Relaxed crystal structures

AgAuTe2Se2 (P2/c), relaxed in r2SCAN:
{"group": "P2/c", "cell": {"a": 8.717, "b": 4.462, "c": 9.77, "beta": 122.54}, "sites": [["Ag", "2e", 0, -0.0191, 0.25], ["Au", "2b", 0.5, 0.5, 0], ["Te", "4g", 0.2997, 0.1084, 0.5511], ["Se", "4g", 0.2175, 0.4454, 0.7191]]}

AgZn2GaTe4 (Pmn21), relaxed in r2SCAN:
{"group": "Pmn2_1", "cell": {"a": 8.77, "b": 7.515, "c": 7.192}, "sites": [["Ga", "2a", 0, 0.8234, 0], ["Ag", "2a", 0, 0.159, 0.5059], ["Zn", "4b", 0.2485, 0.3338, 0.0015], ["Te", "2a", 0, 0.8137, 0.3676], ["Te", "2a", 0, 0.1591, 0.8912], ["Te", "4b", 0.2561, 0.3368, 0.371]]}

AgGaSiTe4 (I-4), relaxed in r2SCAN:
{"group": "I-4", "cell": {"a": 6.142, "c": 11.525}, "sites": [["Ag", "2a", 0, 0, 0], ["Si", "2b", 0, 0, 0.5], ["Ga", "2c", 0, 0.5, 0.25], ["Te", "8g", 0.2811, 0.2556, 0.1337]]}

AgGaSiTe4 (I-4), relaxed in r2SCAN:
{"group": "I-4", "cell": {"a": 6.327, "c": 11.146}, "sites": [["Ag", "2a", 0, 0, 0], ["Ga", "2b", 0, 0, 0.5], ["Si", "2c", 0, 0.5, 0.25], ["Te", "8g", 0.2564, 0.2639, 0.1383]]}

AgGaSiTe4 (Pc), relaxed in r2SCAN:
{"group": "Pn", "cell": {"a": 8.785, "b": 7.204, "c": 7.001, "beta": 90.19}, "sites": [["Si", "2a", 0, 0.8209, 0], ["Ga", "2a", 0.247, 0.3171, -0.0014], ["Ag", "2a", 0.7522, 0.3325, 0.0023], ["Te", "2a", 0.992, 0.8461, 0.3623], ["Te", "2a", 0.0074, 0.1448, 0.8563], ["Te", "2a", 0.2481, 0.2996, 0.379], ["Te", "2a", 0.7485, 0.3295, 0.3998]]}

AgInSiTe4 (I-4), relaxed in r2SCAN:
{"group": "I-4", "cell": {"a": 6.49, "c": 11.331}, "sites": [["Ag", "2a", 0, 0, 0], ["In", "2b", 0, 0, 0.5], ["Si", "2c", 0, 0.5, 0.25], ["Te", "8g", 0.2401, 0.2567, 0.1429]]}

AgSiBTe4 (I-4), relaxed in r2SCAN:
{"group": "I-4", "cell": {"a": 6.191, "c": 10.471}, "sites": [["Ag", "2a", 0, 0, 0], ["Si", "2b", 0, 0, 0.5], ["B", "2c", 0, 0.5, 0.25], ["Te", "8g", 0.2443, 0.2873, 0.144]]}

AgGaSiTe4 (I-4), relaxed in r2SCAN:
{"group": "I-4", "cell": {"a": 5.846, "c": 12.756}, "sites": [["Ga", "2a", 0, 0, 0], ["Si", "2b", 0, 0, 0.5], ["Ag", "2c", 0, 0.5, 0.25], ["Te", "8g", 0.2823, 0.2375, 0.1243]]}
